Relaxed surfaces of MgPd5Te (P4/mmm)

Miller indices refer to the conventional cell with roughly a = 4.0 Å, c = 7.4 Å. A slab's termination, or an adsorbate's site, needn't be the most stable one. Unless it was free, the lattice is the bulk crystal's, which may come from another functional.

A (001) slab (2 Mg, 10 Pd and 2 Te atoms), relaxed in RPBE:
14
Lattice="5.8134 0 0 0 5.8134 0 0 0 21.7396" pbc="T T F"
Te 2.907 0 7.425
Pd 1.382 1.525 8.917
Pd 4.431 1.525 8.917
Pd 1.382 4.289 8.917
Pd 4.431 4.289 8.917
Pd 2.907 0 10.825
Mg 0 0 10.87
Pd 0 2.907 10.914
Mg 2.907 2.907 10.87
Pd 1.525 1.382 12.822
Pd 4.289 1.382 12.822
Pd 1.525 4.431 12.822
Pd 4.289 4.431 12.822
Te 0 2.907 14.315

A (001) slab with H added as an adsorbate (1 H, 2 Mg, 10 Pd and 2 Te atoms), relaxed in RPBE with the first 9 atoms held:
15
Lattice="5.8134 0 0 0 5.8134 0 0 0 21.7396" pbc="T T F"
Te 2.907 0 6.175
Pd 1.382 1.525 7.667
Pd 4.431 1.525 7.667
Pd 1.382 4.289 7.667
Pd 4.431 4.289 7.667
Mg 0 0 9.62
Pd 2.907 0 9.575
Mg 2.907 2.907 9.62
Pd 0 2.907 9.664
H 2.907 0.001 11.437
Pd 1.506 1.401 11.598
Pd 4.308 1.4 11.598
Pd 1.506 4.413 11.597
Pd 4.307 4.412 11.597
Te 0 2.907 13.094

A (001) slab with H added as an adsorbate (1 H, 2 Mg, 10 Pd and 2 Te atoms), relaxed in RPBE with the first 9 atoms held:
15
Lattice="5.8134 0 0 0 5.8134 0 0 0 21.7396" pbc="T T F"
Te 2.907 0 6.175
Pd 1.382 1.525 7.667
Pd 4.431 1.525 7.667
Pd 1.382 4.289 7.667
Pd 4.431 4.289 7.667
Mg 0 0 9.62
Pd 2.907 0 9.575
Mg 2.907 2.907 9.62
Pd 0 2.907 9.664
Pd 1.49 1.394 11.622
Pd 4.323 1.394 11.622
Pd 1.515 4.429 11.574
Pd 4.298 4.429 11.574
H 2.907 2.432 11.796
Te 0 2.968 13.123
